Relaxed surfaces of BaLaO (P4/nmm)

Miller indices refer to the conventional cell with roughly a = 4.2 Å, c = 12.6 Å. A slab's termination, or an adsorbate's site, needn't be the most stable one. Unless it was free, the lattice is the bulk crystal's, which may come from another functional.

A (102) slab (12 Ba, 12 La and 12 O atoms), relaxed in PBEsol:
36
Lattice="4.1706 0 0 0 30.2728 0 0 0 24.5004" pbc="T T F"
O 3.128 10.069 8.153
O 3.128 25.205 8.153
La 1.043 10.893 8.607
La 1.043 26.029 8.607
Ba 3.128 15.021 8.797
Ba 3.128 30.157 8.797
Ba 1.043 3.818 8.856
Ba 1.043 18.955 8.856
La 3.128 7.951 9.079
La 3.128 23.088 9.079
O 1.043 8.834 9.661
O 1.043 23.97 9.661
O 3.128 7.703 11.391
O 3.128 22.84 11.391
La 1.043 8.613 12.057
La 1.043 23.75 12.057
Ba 3.128 12.647 12.191
Ba 3.128 27.783 12.191
Ba 1.043 1.538 12.31
Ba 1.043 16.675 12.31
La 3.128 5.572 12.443
La 3.128 20.708 12.443
O 1.043 6.482 13.109
O 1.043 21.618 13.109
O 3.128 5.351 14.84
O 3.128 20.487 14.84
La 1.043 6.234 15.422
La 1.043 21.37 15.422
Ba 3.128 10.367 15.645
Ba 3.128 25.503 15.645
Ba 1.043 14.3 15.704
Ba 1.043 29.437 15.704
La 3.128 3.292 15.893
La 3.128 18.429 15.893
O 1.043 4.116 16.348
O 1.043 19.252 16.348

A (001) slab (4 Ba, 4 La and 4 O atoms, net moment 0.1 μB), relaxed in PBEsol with the first 6 atoms held:
12
Lattice="4.1706 0 0 0 4.1706 0 0 0 37.5537" pbc="T T F"
Ba 1.043 1.043 13.642
Ba 3.128 3.128 17.023
La 1.043 1.043 20.531
O 3.128 1.043 21.648
O 1.043 3.128 21.648
La 3.128 3.128 22.765
La 1.043 1.043 7.968
O 3.128 1.043 9.041
O 1.043 3.128 9.041
La 3.128 3.128 10.191
Ba 1.043 1.043 26.256
Ba 3.128 3.128 29.508

A (203) slab (12 Ba, 12 La and 12 O atoms), relaxed in PBEsol:
36
Lattice="4.1706 0 0 0 28.1902 0 0 0 26.1349" pbc="T T F"
La 3.128 8.91 8.034
Ba 1.043 4.919 8.316
O 1.043 9.667 8.46
Ba 3.128 0.966 8.712
O 3.128 24.194 8.653
La 1.043 25.066 9.015
La 3.128 22.193 9.809
Ba 1.043 18.059 10.052
O 3.128 9.034 10.285
O 1.043 23.135 10.287
Ba 3.128 14.087 10.438
La 1.043 10.027 10.765
La 3.128 7.071 11.654
Ba 1.043 2.997 11.981
O 1.043 8.09 12.127
O 3.128 22.218 12.135
Ba 3.128 27.221 12.38
La 1.043 23.199 12.69
La 3.128 20.224 13.426
Ba 1.043 16.201 13.742
O 3.128 7.142 14.021
O 1.043 21.204 13.98
Ba 3.128 12.24 14.16
La 1.043 8.164 14.493
La 3.128 5.209 15.387
Ba 1.043 1.134 15.694
O 3.128 20.29 15.827
O 1.043 6.201 15.864
Ba 3.128 25.349 16.069
La 1.043 21.231 16.306
La 3.128 18.357 17.098
Ba 1.043 14.274 17.422
O 1.043 19.23 17.463
O 3.128 5.573 17.691
Ba 3.128 10.32 17.827
La 1.043 6.331 18.115

A (203) slab (12 Ba, 12 La and 12 O atoms, net moment 1 μB), relaxed in PBEsol:
36
Lattice="4.1706 0 0 0 28.1902 0 0 0 27.0118" pbc="T T F"
O 3.128 27.871 8.143
Ba 3.128 4.694 8.248
La 1.043 0.567 8.488
La 3.128 25.901 9.342
Ba 1.043 21.774 9.642
O 1.043 26.849 9.807
O 3.128 12.787 9.973
Ba 3.128 17.841 10.048
La 1.043 13.663 10.327
La 3.128 10.789 11.132
Ba 1.043 6.662 11.503
O 1.043 11.727 11.599
O 3.128 25.942 11.673
Ba 3.128 2.778 11.78
La 1.043 26.927 12.209
La 3.128 23.971 13.005
Ba 1.043 19.94 13.34
O 3.128 10.845 13.464
O 1.043 24.962 13.547
Ba 3.128 15.867 13.672
La 1.043 11.835 14.007
La 3.128 8.88 14.803
Ba 1.043 4.838 15.232
O 1.043 9.864 15.338
O 3.128 24.08 15.413
Ba 3.128 0.954 15.508
La 1.043 25.017 15.88
La 3.128 22.143 16.685
Ba 1.043 17.966 16.964
O 1.043 23.02 17.039
O 3.128 8.957 17.204
Ba 3.128 14.032 17.369
La 1.043 9.905 17.67
La 3.128 7.05 18.523
Ba 1.043 2.922 18.764
O 1.043 7.935 18.869

A (103) slab (16 Ba, 16 La and 16 O atoms), relaxed in PBEsol with the first 20 atoms held:
48
Lattice="4.1706 0 0 0 35.5572 0 0 0 27.36" pbc="T T F"
La 3.128 3.043 11.558
La 1.043 6.098 11.649
La 3.128 20.822 11.558
La 1.043 23.877 11.649
O 1.043 3.837 12.344
O 1.043 21.616 12.344
Ba 3.128 10.058 12.636
Ba 3.128 27.837 12.636
Ba 1.043 13.927 13.534
Ba 1.043 31.706 13.534
O 3.128 2.37 13.826
O 3.128 20.148 13.826
La 3.128 0.108 14.521
La 3.128 17.887 14.521
La 1.043 3.163 14.612
La 1.043 20.942 14.612
O 1.043 0.902 15.307
O 1.043 18.681 15.307
Ba 3.128 7.123 15.599
Ba 3.128 24.902 15.599
O 3.128 8.307 8.182
O 3.128 26.086 8.182
La 3.128 6.073 8.615
La 3.128 23.852 8.615
La 1.043 9.038 8.815
La 1.043 26.816 8.815
O 1.043 6.758 9.331
O 1.043 24.537 9.331
Ba 3.128 13.048 9.755
Ba 3.128 30.827 9.755
Ba 1.043 16.915 10.588
Ba 1.043 34.694 10.588
O 3.128 5.304 10.801
O 3.128 23.082 10.801
Ba 1.043 11.003 16.436
Ba 1.043 28.782 16.436
O 3.128 17.242 16.83
O 3.128 35.02 16.83
La 3.128 15.018 17.475
La 3.128 32.797 17.475
La 1.043 0.225 17.551
La 1.043 18.003 17.551
O 1.043 15.746 18.065
O 1.043 33.524 18.065
Ba 3.128 4.17 18.516
Ba 3.128 21.949 18.516
Ba 1.043 7.957 19.309
Ba 1.043 25.736 19.309

A (111) slab (16 Ba, 16 La and 16 O atoms), relaxed in PBEsol:
48
Lattice="5.8981 0 0 0 25.9409 0 0 0 26.7791" pbc="T T F"
La 2.949 1.469 8.175
La 0 14.439 8.175
Ba 0 4.879 8.877
Ba 2.949 17.85 8.877
O 1.595 0.13 9.15
O 4.303 0.13 9.15
O 1.354 13.1 9.15
O 4.544 13.1 9.15
Ba 2.949 8.071 9.547
Ba 0 21.042 9.547
La 0 11.578 10.261
La 2.949 24.548 10.261
La 0 0.743 10.687
La 2.949 13.713 10.687
Ba 2.949 4.144 11.642
Ba 0 17.114 11.642
O 1.473 12.269 11.941
O 4.425 12.269 11.941
O 1.476 25.239 11.941
O 4.422 25.239 11.941
Ba 0 7.458 12.413
Ba 2.949 20.429 12.413
La 2.949 10.891 13.141
La 0 23.862 13.141
La 2.949 0.067 13.638
La 0 13.038 13.638
Ba 0 3.501 14.366
Ba 2.949 16.471 14.366
O 1.476 11.66 14.838
O 4.422 11.66 14.838
O 1.473 24.631 14.838
O 4.425 24.631 14.838
Ba 2.949 6.815 15.137
Ba 0 19.786 15.137
La 0 10.216 16.092
La 2.949 23.187 16.092
La 2.949 12.352 16.518
La 0 25.322 16.518
Ba 2.949 2.888 17.232
Ba 0 15.858 17.232
O 1.595 10.829 17.629
O 4.303 10.829 17.629
O 1.354 23.8 17.629
O 4.544 23.8 17.629
Ba 0 6.08 17.902
Ba 2.949 19.05 17.902
La 2.949 9.49 18.605
La 0 22.461 18.604

A (104) slab (20 Ba, 20 La and 20 O atoms), relaxed in PBEsol:
60
Lattice="4.1706 0 0 0 41.8489 0 0 0 27.3066" pbc="T T F"
Ba 3.128 13.799 8.033
Ba 3.128 34.724 8.033
O 3.128 5.775 8.252
O 3.128 26.699 8.252
La 3.128 3.512 8.483
La 3.128 24.436 8.483
La 1.043 6.438 8.933
La 1.043 27.363 8.933
O 1.043 4.135 9.265
Ba 1.043 17.486 9.321
O 1.043 25.059 9.265
Ba 1.043 38.411 9.321
Ba 3.128 10.309 10.499
Ba 3.128 31.234 10.499
O 3.128 2.56 10.588
O 3.128 23.484 10.588
La 3.128 0.199 10.99
La 3.128 21.123 10.99
La 1.043 3.217 11.517
La 1.043 24.142 11.517
Ba 1.043 14.009 11.758
Ba 1.043 34.933 11.758
O 1.043 0.883 11.858
O 1.043 21.807 11.858
Ba 3.128 6.941 12.873
Ba 3.128 27.865 12.873
O 3.128 20.131 13.08
O 3.128 41.056 13.08
La 3.128 17.766 13.3
La 3.128 38.691 13.3
La 1.043 20.758 14.007
La 1.043 41.682 14.007
O 1.043 18.393 14.227
O 1.043 39.317 14.227
Ba 1.043 10.659 14.433
Ba 1.043 31.583 14.433
O 3.128 16.716 15.449
O 3.128 37.641 15.449
Ba 3.128 3.591 15.549
Ba 3.128 24.515 15.549
La 3.128 14.382 15.789
La 3.128 35.307 15.789
La 1.043 17.401 16.317
La 1.043 38.325 16.317
O 1.043 15.04 16.719
O 1.043 35.964 16.719
Ba 1.043 7.29 16.808
Ba 1.043 28.215 16.808
Ba 3.128 0.113 17.986
O 3.128 13.465 18.042
Ba 3.128 21.038 17.986
O 3.128 34.389 18.042
La 3.128 11.161 18.374
La 3.128 32.086 18.374
La 1.043 14.088 18.824
La 1.043 35.012 18.824
O 1.043 11.825 19.054
O 1.043 32.749 19.054
Ba 1.043 3.8 19.274
Ba 1.043 24.725 19.274

A (101) slab (12 Ba, 12 La and 12 O atoms), relaxed in PBEsol:
36
Lattice="4.1706 0 0 0 26.603 0 0 0 26.4012" pbc="T T F"
La 3.128 11.255 8.023
La 3.128 24.557 8.023
O 1.043 12.063 8.342
O 1.043 25.364 8.342
Ba 1.043 7.35 8.827
Ba 1.043 20.652 8.827
Ba 3.128 3.447 9.746
Ba 3.128 16.749 9.746
O 3.128 11.691 10.237
O 3.128 24.992 10.237
La 1.043 12.742 10.573
La 1.043 26.044 10.573
La 3.128 9.943 11.872
La 3.128 23.245 11.872
O 1.043 11.02 12.197
O 1.043 24.322 12.197
Ba 1.043 5.956 12.73
Ba 1.043 19.257 12.73
Ba 3.128 2.115 13.671
Ba 3.128 15.417 13.671
O 3.128 10.352 14.204
O 3.128 23.654 14.204
La 1.043 11.429 14.529
La 1.043 24.731 14.529
La 3.128 8.63 15.828
La 3.128 21.932 15.828
O 1.043 9.682 16.164
O 1.043 22.983 16.164
Ba 1.043 4.624 16.655
Ba 1.043 17.925 16.655
Ba 3.128 0.721 17.574
Ba 3.128 14.022 17.574
O 3.128 9.309 18.059
O 3.128 22.611 18.059
La 1.043 10.117 18.378
La 1.043 23.419 18.378

A (209) slab (20 Ba, 20 La and 20 O atoms, net moment 1.8 μB), relaxed in PBEsol:
60
Lattice="4.1706 0 0 0 45.244 0 0 0 27.4429" pbc="T T F"
Ba 3.128 6.944 8.198
O 3.128 44.128 8.246
La 3.128 41.861 8.437
La 1.043 44.781 8.935
Ba 1.043 35.04 9.09
La 3.128 17.877 9.172
O 3.128 20.157 9.215
O 1.043 42.475 9.224
Ba 1.043 10.592 9.58
Ba 3.128 28.141 9.637
O 1.043 18.401 10.021
La 1.043 20.733 9.975
O 3.128 40.892 10.532
Ba 3.128 3.376 10.586
La 3.128 38.521 10.903
O 3.128 16.66 11.125
Ba 1.043 31.53 11.338
La 3.128 14.268 11.367
La 1.043 41.532 11.471
Ba 3.128 24.44 11.778
O 1.043 39.208 11.795
Ba 1.043 7.036 11.916
La 1.043 17.228 12.145
O 1.043 14.872 12.248
Ba 3.128 45.205 12.901
O 3.128 37.49 12.977
La 3.128 35.114 13.084
O 3.128 13.128 13.372
La 3.128 10.764 13.542
Ba 1.043 27.98 13.512
Ba 3.128 20.856 13.931
La 1.043 38.072 13.901
O 1.043 35.708 14.071
La 1.043 13.723 14.359
Ba 1.043 3.631 14.542
O 1.043 11.346 14.466
O 3.128 33.964 15.195
La 3.128 31.608 15.298
Ba 3.128 41.8 15.527
O 3.128 9.628 15.648
Ba 1.043 24.396 15.665
La 3.128 7.305 15.972
Ba 3.128 17.307 16.104
La 1.043 34.569 16.076
O 1.043 32.176 16.318
La 1.043 10.315 16.54
Ba 1.043 0.216 16.857
O 1.043 7.944 16.911
O 3.128 30.435 17.422
La 3.128 28.104 17.467
Ba 1.043 20.696 17.806
Ba 3.128 38.244 17.863
O 3.128 6.361 18.219
O 1.043 28.679 18.228
La 1.043 30.959 18.271
Ba 3.128 13.797 18.352
La 3.128 4.055 18.508
La 1.043 6.975 19.006
O 1.043 4.708 19.197
Ba 1.043 41.892 19.245

A (105) slab (20 Ba, 20 La and 20 O atoms), relaxed in PBEsol:
60
Lattice="4.1706 0 0 0 48.7596 0 0 0 25.5231" pbc="T T F"
La 3.128 3.344 8.127
La 3.128 27.724 8.127
O 3.128 5.622 8.195
O 3.128 30.002 8.195
Ba 1.043 20.6 8.324
Ba 1.043 44.98 8.324
Ba 3.128 13.584 8.731
Ba 3.128 37.964 8.731
O 1.043 3.863 8.979
La 1.043 6.193 8.959
O 1.043 28.242 8.979
La 1.043 30.572 8.959
O 3.128 2.124 10.077
O 3.128 26.504 10.077
La 3.128 24.103 10.265
La 3.128 48.482 10.265
Ba 1.043 16.986 10.439
Ba 1.043 41.366 10.439
Ba 3.128 9.863 10.822
Ba 3.128 34.242 10.822
La 1.043 2.671 11.098
La 1.043 27.051 11.098
O 1.043 0.325 11.176
O 1.043 24.705 11.176
La 3.128 20.547 12.289
O 3.128 22.922 12.25
La 3.128 44.927 12.289
O 3.128 47.302 12.25
Ba 1.043 13.383 12.59
Ba 1.043 37.763 12.59
Ba 3.128 6.248 12.933
Ba 3.128 30.628 12.933
La 1.043 23.464 13.234
La 1.043 47.844 13.234
O 1.043 21.089 13.273
O 1.043 45.469 13.273
O 3.128 19.306 14.347
O 3.128 43.686 14.347
La 3.128 16.961 14.425
La 3.128 41.34 14.425
Ba 1.043 9.769 14.701
Ba 1.043 34.148 14.701
Ba 3.128 2.645 15.084
Ba 3.128 27.025 15.084
La 1.043 19.909 15.258
La 1.043 44.288 15.258
O 1.043 17.508 15.446
O 1.043 41.887 15.446
O 3.128 15.769 16.544
O 3.128 40.149 16.544
La 3.128 13.439 16.564
La 3.128 37.819 16.564
Ba 1.043 6.047 16.792
Ba 1.043 30.427 16.792
Ba 3.128 23.411 17.199
Ba 3.128 47.791 17.199
O 1.043 14.009 17.328
O 1.043 38.389 17.328
La 1.043 16.287 17.396
La 1.043 40.667 17.396
